Relaxed structures: amorphous Ge70Si30 oxide

A learned potential made each cell by melting and quenching, and DFT then relaxed it at 0 K.

A cell of the glass, with its volume free (Ge23O66Si10), relaxed in r2SCAN+rVV10:
99
Lattice="11.5303 0 0 0 11.5303 0 0 0 11.5303" pbc="T T T"
O 10.18 4.361 0.19
O 8.056 8.984 0.219
Si 8.713 5.034 0.401
Ge 3.596 7.162 0.388
O 2.161 8.225 0.385
O 7.621 3.79 0.502
O 7.484 0.604 0.565
O 3.274 5.467 0.646
O 11.344 1.56 0.746
Ge 8.457 10.64 0.714
Ge 11.143 3.261 1.166
O 1.243 3.847 1.174
O 2.558 10.839 1.207
O 4.823 7.878 1.389
Ge 4.063 0.09 1.57
O 8.534 5.854 1.798
O 3.789 1.617 2.33
O 8.45 10.387 2.447
O 5.75 5.632 2.721
O 4.876 10.574 2.704
O 9.093 1.535 2.79
O 10.546 3.582 2.776
Ge 4.915 7.15 2.988
Ge 7.445 5.41 3.087
O 3.223 6.746 3.274
Si 9.26 2.965 3.545
O 7.85 3.771 3.493
O 3.551 3.958 3.462
Ge 8.374 0.167 3.586
Ge 3.541 2.298 3.913
O 6.822 0.787 4.037
O 5.309 8.418 4.119
Si 4.553 9.858 4.14
Ge 2.89 5.344 4.25
O 1.164 5.212 4.343
O 7.483 6.602 4.352
O 9.569 8.562 4.362
O 2.959 9.726 4.443
O 9.976 5.701 4.543
O 2.029 1.91 4.699
O 0.29 10.252 4.867
O 4.745 1.882 5.113
O 9.584 2.718 5.092
Ge 8.987 7.076 5.071
O 9.189 11.266 5.068
Si 5.839 0.708 5.315
Si 11.425 5.536 5.281
Ge 10.198 9.866 5.346
O 5.167 10.759 5.336
O 3.935 5.546 5.661
Ge 1.804 10.067 5.711
O 0.019 7.037 5.901
Si 1.7 1.549 6.262
O 11.272 4.32 6.34
O 0.089 1.67 6.404
Si 10.541 2.879 6.365
O 2.189 0.026 6.555
O 6.579 0.906 6.739
O 8.559 7.317 6.752
O 1.741 8.857 6.969
O 10.047 9.463 7.053
O 7.368 9.666 7.242
O 2.369 2.636 7.263
Ge 3.585 5.849 7.337
Ge 0.847 7.385 7.414
O 1.852 5.918 7.51
Si 8.672 8.712 7.582
O 9.601 2.778 7.677
O 4.097 7.529 7.715
Ge 7.087 11.252 7.918
O 4.181 4.501 8.312
O 8.648 0.162 8.555
O 11.079 7.009 8.57
Ge 3.235 3.056 8.718
Ge 9.603 1.566 8.898
O 3.992 1.545 9.156
Ge 3.416 8.2 9.194
O 8.65 8.489 9.156
O 5.936 11.255 9.238
O 1.614 7.952 9.321
O 11.21 1.082 9.38
O 3.472 9.802 9.931
Si 0.301 7.152 10.022
Si 5.18 0.916 10.063
O 2.272 3.436 10.133
O 6.171 2.195 10.288
O 4.226 7.118 10.289
O 9.052 2.288 10.377
O 0.916 10.666 10.631
O 0.875 5.812 10.667
Ge 9.005 7.895 10.734
O 8.499 6.202 10.805
Ge 11.27 0.371 10.99
O 10.765 7.888 11.008
Ge 7.587 2.189 11.288
Ge 2.299 9.891 11.3
O 9.919 10.861 11.348
Ge 1.97 4.649 11.352
O 4.73 0.328 11.508

A cell of the glass, with its volume free (Ge23O66Si10), relaxed in r2SCAN+rVV10:
99
Lattice="11.619 0 0 0 11.619 0 0 0 11.619" pbc="T T T"
Ge 9.694 1.999 0.102
Ge 7.722 11.272 0.544
O 1.55 6.025 0.768
Si 3.126 1.239 0.926
O 10.904 9.098 0.873
O 6.494 0.687 1.194
Si 5.9 2.205 1.216
O 3.164 11.271 1.229
O 1.706 1.918 1.279
O 4.38 6.101 1.31
O 2.439 8.56 1.399
Ge 2.783 6.854 1.647
O 4.348 2.025 1.667
O 10.367 2.093 1.715
O 8.849 10.945 1.851
Ge 10.451 10.281 2.063
Ge 0.32 1.495 2.221
O 6.741 3.18 2.219
O 5.009 9.293 2.177
Ge 3.34 9.848 2.181
O 0.191 11.367 2.172
Ge 4.672 5.842 3.071
O 3.029 6.505 3.398
O 6.015 6.884 3.531
O 7.342 9.472 3.536
Ge 5.835 8.619 3.573
O 10.296 9.528 3.626
O 0.747 2.24 3.724
O 4.964 4.262 3.731
Si 6.429 3.502 3.787
O 2.832 10.161 3.829
O 6.564 1.991 4.409
O 7.41 4.584 4.514
Ge 8.782 9.508 4.496
O 4.903 8.954 5.005
Si 3.806 10.149 5.141
O 4.594 11.573 5.16
O 10.933 0.885 5.334
Si 0.503 1.974 5.292
O 8.838 7.975 5.305
O 11.511 7.35 5.621
O 8.655 10.871 5.598
Ge 5.672 1.217 5.679
O 1.885 1.466 6.025
O 4.644 2.596 5.972
O 0.03 3.362 6.012
Ge 7.981 4.864 6.147
O 9.513 5.68 6.19
Si 9.957 7.231 6.192
O 2.858 9.831 6.429
Ge 9.98 11.615 6.47
O 8.2 3.181 6.551
O 2.464 4.092 6.745
Ge 3.126 2.476 6.782
Ge 1.066 7.072 6.906
O 6.688 0.697 7.016
O 2.793 6.807 6.974
O 11.036 10.38 7.059
Si 0.896 4.087 7.183
O 7.002 5.768 7.293
O 0.398 5.569 7.563
O 5.216 9.997 7.625
O 9.991 7.986 7.659
O 9.521 0.978 7.831
Ge 8.766 2.529 8.047
O 0.908 8.444 7.996
Si 11.064 9.16 8.098
Ge 3.524 9.735 8.054
Ge 6.351 11.14 8.287
O 3.654 2.045 8.368
O 0.88 3.124 8.499
O 4.84 5.818 8.73
Ge 3.363 6.7 8.666
O 9.825 3.739 8.771
Si 6.44 6.109 8.791
O 7.773 10.217 8.772
O 2.843 11.024 9.017
O 7.419 2.404 9.146
O 3.55 8.371 9.138
O 6.645 7.666 9.249
Ge 3.832 0.766 9.509
O 10.823 9.707 9.603
O 5.523 0.268 9.655
Ge 11.284 3.405 9.698
O 2.27 5.942 9.795
O 7.108 5.154 9.92
Ge 7.616 8.919 9.986
Ge 7.299 3.527 10.487
O 0.109 7.284 10.538
O 11.07 1.962 10.637
O 8.96 8.008 10.634
O 0.099 4.691 10.755
Si 1.032 6.004 10.848
Ge 10.607 8.535 10.889
O 3.282 1.462 10.962
O 8.769 0.622 11.132
O 5.934 2.933 11.383
O 7.043 9.846 11.399
O 8.732 3.452 11.512

A cell of the glass, with its volume free (Ge24O68Si10), relaxed in r2SCAN+rVV10:
102
Lattice="11.2734 0 0 0 11.2734 0 0 0 11.2734" pbc="T T T"
O 2.891 4.597 0.04
O 4.514 6.642 0.149
O 7.772 2.829 0.333
O 10.173 9.475 0.29
Ge 2.65 10.158 0.498
O 9.497 0.792 0.716
Ge 10.367 7.81 0.736
Ge 10.896 10.998 0.708
O 0.295 3.862 0.9
Ge 3.401 5.788 1.185
O 8.795 7.159 1.17
O 1.359 11.102 1.31
Si 8.62 1.961 1.42
O 3.563 9.388 1.766
O 2.023 6.519 1.957
O 9.635 2.869 2.318
O 11.025 7.895 2.346
O 7.492 1.323 2.4
Si 11.194 3.341 2.39
O 4.453 5.183 2.421
O 6.47 7.899 2.635
Ge 8.209 7.936 2.633
O 10.855 10.956 2.744
O 0.973 2.167 2.798
O 8.638 9.632 2.767
Ge 1.128 7.317 3.222
Ge 1.144 0.502 3.314
Si 3.207 9.618 3.337
O 0.066 4.604 3.425
O 2.785 11.176 3.547
O 1.936 8.726 3.801
Si 9.733 10.297 3.767
Si 4.49 5.224 4.024
Ge 7.547 1.016 4.101
O 8.665 7.155 4.146
Ge 5.794 8.021 4.246
O 4.442 9.107 4.209
O 5.057 3.774 4.435
O 6.173 0.03 4.536
O 9.034 0.237 4.562
O 2.974 5.547 4.583
O 5.413 6.39 4.68
O 0.276 6.773 4.725
O 10.445 9.241 4.731
O 0.602 0.464 5.002
O 7.519 2.469 5.044
Ge 11.228 4.762 5.195
Ge 9.971 7.616 5.25
O 6.763 8.864 5.446
O 10.888 3.044 5.536
Ge 6.118 3.257 5.713
O 9.737 5.646 5.833
Si 6.249 10.37 5.867
Ge 0.636 1.763 6.154
Si 2.709 5.536 6.21
O 2.311 2.184 6.368
O 6.916 4.648 6.388
O 1.183 5.04 6.423
O 4.861 10.292 6.664
O 5.22 2.254 6.825
O 3.015 7.017 6.808
O 7.402 11.053 6.824
O 3.741 4.497 6.867
O 9.582 8.166 6.912
Ge 8.49 5.009 6.961
Ge 3.61 2.795 7.374
O 11.239 1.003 7.596
O 9.46 3.809 7.77
O 8.023 6.281 8.031
Si 3.428 7.357 8.344
O 3.73 0.685 8.45
Ge 9.858 8.908 8.448
Ge 4.513 10.392 8.38
Ge 7.39 0.039 8.538
O 4.739 6.483 8.691
O 3.617 8.936 8.656
O 0.281 8.828 8.813
O 9.189 10.713 8.795
Ge 10.524 0.845 9.142
O 7.308 1.692 9.075
O 3.388 3.029 9.082
O 6.115 10.325 9.212
O 2.135 6.949 9.251
Ge 10.151 3.964 9.377
O 0.621 4.142 9.48
Si 8.325 6.503 9.597
O 9.026 7.988 9.669
O 6.064 4.243 9.813
O 9.901 2.293 9.882
Si 1.073 7.933 9.949
Ge 3.565 1.505 10.098
O 9.247 5.26 10.149
Ge 5.476 5.884 10.148
O 0.227 0.049 10.294
Ge 6.518 2.65 10.398
O 6.978 6.703 10.436
O 3.634 11.018 10.687
O 0.05 6.985 10.809
Ge 1.513 3.614 10.926
O 5.103 1.839 10.959
O 2.088 1.965 11.009
O 1.77 8.863 11.048

A cell of the glass, with its volume free (Ge23O66Si10), relaxed in r2SCAN+rVV10:
99
Lattice="11.4688 0 0 0 11.4688 0 0 0 11.4688" pbc="T T T"
O 5.946 9.289 0.442
O 3.897 4.753 0.499
O 1.087 6.764 0.537
O 2.758 2.045 0.598
O 2.127 10.798 0.687
O 8.454 7.42 0.769
Ge 1.485 0.922 1.055
O 9.21 1.119 1.103
Ge 2.79 3.647 1.269
O 1.17 4.297 1.269
Si 0.901 5.808 1.812
O 3.892 7.701 1.935
Ge 5.352 8.666 1.925
O 7.845 5.137 2.125
O 7.084 0.39 2.429
Ge 7.964 6.877 2.368
O 10.913 5.972 2.494
Si 8.528 1.136 2.565
O 0.874 1.232 2.675
O 6.498 7.708 2.826
O 4.914 10.05 2.884
O 3.124 3.429 2.951
O 1.909 6.187 3.02
O 5.715 3.36 3.096
O 8.384 2.612 3.242
Ge 7.319 3.987 3.327
O 9.571 0.261 3.43
Ge 3.442 6.879 3.415
Ge 5.942 11.236 3.591
O 8.988 7.382 3.701
Ge 11.278 0.384 3.781
Si 4.372 3.91 3.828
O 4.491 5.548 3.877
O 0.498 10.238 3.852
Ge 10.509 6.609 4.077
O 4.857 0.914 4.426
O 7.28 5.001 4.754
O 3.336 7.911 4.839
O 0.084 7.706 4.95
O 6.766 10.869 5.141
O 10.491 5.259 5.164
O 4.143 3.377 5.337
Ge 0.077 9.388 5.33
O 11.126 0.999 5.431
Ge 5.752 0.642 5.945
O 10.023 10.102 5.897
O 9.041 3.304 6.147
O 5.741 7.22 6.111
Ge 6.705 5.77 6.224
O 6.648 2.097 6.322
Ge 3.989 7.289 6.351
Si 10.204 0.15 6.514
Ge 9.54 4.919 6.575
O 1.252 9.699 6.61
O 3.205 5.737 6.675
Ge 4.109 4.249 6.842
O 8.832 0.857 6.973
Si 8.107 2.31 7.005
O 8.264 6.085 6.95
O 2.088 0.735 7.196
O 5.773 4.669 7.239
O 4.829 0.016 7.272
Si 1.194 10.922 7.684
O 3.616 8.236 7.778
O 11.132 11.445 7.835
O 10.484 4.904 8.049
O 3.433 3.235 8.054
O 7.963 3.152 8.414
Ge 2.512 1.83 8.491
Si 5.009 0.275 8.874
O 6.187 1.358 9.001
O 1.034 2.495 9.163
O 1.716 10.555 9.157
Ge 3.122 7.529 9.309
O 1.446 7.016 9.36
O 3.645 0.913 9.501
Ge 6.729 2.887 9.638
O 4.099 6.135 9.647
O 5.493 10.376 9.582
O 9.661 1.289 9.738
Ge 9.901 5.157 9.678
O 7.253 8.347 9.879
O 5.494 4.015 9.998
O 8.183 5.492 9.953
Ge 11.103 2.213 10.177
O 10.504 6.676 10.297
Si 6.646 9.733 10.528
O 10.506 3.813 10.627
Si 0.461 7.332 10.629
O 3.219 8.746 10.583
Ge 1.836 9.836 10.733
Si 4.879 5.284 10.785
Ge 7.547 6.889 10.827
O 7.817 10.834 10.761
O 0.333 8.938 10.863
Ge 8.491 0.954 11.01
O 7.415 2.353 11.143
O 0.17 1.133 11.428
O 6.014 6.249 11.441

A cell of the glass, with its volume free (Ge24O68Si10), relaxed in r2SCAN+rVV10:
102
Lattice="11.3631 0 0 0 11.3631 0 0 0 11.3631" pbc="T T T"
O 10.247 7.974 0.013
O 1.876 6.767 0.109
Ge 9.061 9.29 0.099
Ge 7.336 2.758 0.224
Ge 5.935 8.967 0.2
O 8.43 4.188 0.285
O 7.569 8.388 0.265
O 5.805 3.414 0.754
O 4.8 5.847 0.97
O 0.169 2.681 1.305
Ge 3.139 6.381 1.346
O 11.285 5.601 1.395
O 3.155 10.222 1.446
O 7.879 1.66 1.486
Si 1.981 11.312 1.461
Ge 10.468 7.147 1.567
O 9.654 10.062 1.575
O 5.445 9.006 1.85
Ge 8.669 4.846 1.875
O 2.583 1.363 1.982
Ge 5.281 4.575 2.136
O 8.912 6.547 2.145
O 2.569 4.905 2.158
O 3.117 7.797 2.339
Si 3.944 9.172 2.42
O 0.749 10.793 2.39
O 5.332 0.662 2.463
O 11.334 8.239 2.588
Si 10.859 9.8 2.654
Ge 6.979 1.073 2.848
Ge 10.801 2.571 2.897
O 9.576 3.829 2.94
O 7.097 4.66 2.87
Ge 3.954 1.614 2.997
O 4.476 3.252 3.08
O 7.694 10.961 3.417
O 9.947 1.26 3.635
O 4.704 5.609 3.612
O 0.797 2.867 3.926
Ge 3.072 5.002 3.89
O 4.047 9.642 3.951
O 7.216 2.189 4.217
O 1.788 6.202 4.207
O 10.277 10 4.162
Ge 9.12 11.275 4.385
Ge 7.46 3.896 4.514
O 3.451 1.011 4.563
O 10.554 6.783 5.138
O 2.885 3.824 5.233
Ge 4.136 10.875 5.157
O 8.93 4.396 5.337
Si 0.746 6.3 5.412
Ge 1.221 3.314 5.558
O 5.786 11.235 5.629
O 6.265 4.329 5.7
O 8.605 0.04 6.046
O 0.432 4.795 5.991
Ge 9.421 5.885 6.148
O 3.075 10.208 6.38
O 1.458 7.292 6.475
O 7.988 6.848 6.568
Ge 7.034 0.499 6.679
O 0.715 2.096 6.706
O 7.145 2.208 7.052
Si 6.464 3.675 7.182
O 3.607 1.305 7.447
O 10.118 5.535 7.732
O 4.982 3.536 7.77
Ge 2.881 11.105 7.857
Ge 0.225 1.382 8.223
O 7.309 4.643 8.182
Ge 7.432 6.407 8.193
Ge 1.629 7.058 8.17
O 6.802 11.079 8.25
O 1.209 11.271 8.338
O 9.875 0.956 8.355
Si 4.195 2.369 8.519
O 1.757 5.332 8.505
O 5.843 7.062 8.518
O 3.176 7.748 8.624
O 0.071 7.612 8.806
O 3.978 10.427 9.05
Si 10.273 6.463 9.068
O 2.994 3.094 9.256
O 8.706 6.948 9.314
Si 4.46 7.07 9.396
Ge 5.492 11.251 9.428
O 5.081 1.577 9.622
O 0.455 2.4 9.647
Si 2.668 4.606 9.634
O 3.994 5.549 9.793
Ge 9.046 0.694 9.897
O 7.69 1.839 10.106
O 8.837 10.309 10.063
O 10.913 5.575 10.266
O 4.765 7.994 10.698
O 6.019 10.616 10.95
O 1.764 4.337 10.976
Ge 0.272 1.679 11.239
O 10.041 0.999 11.286
O 1.406 0.337 11.354
Si 0.755 5.54 11.353
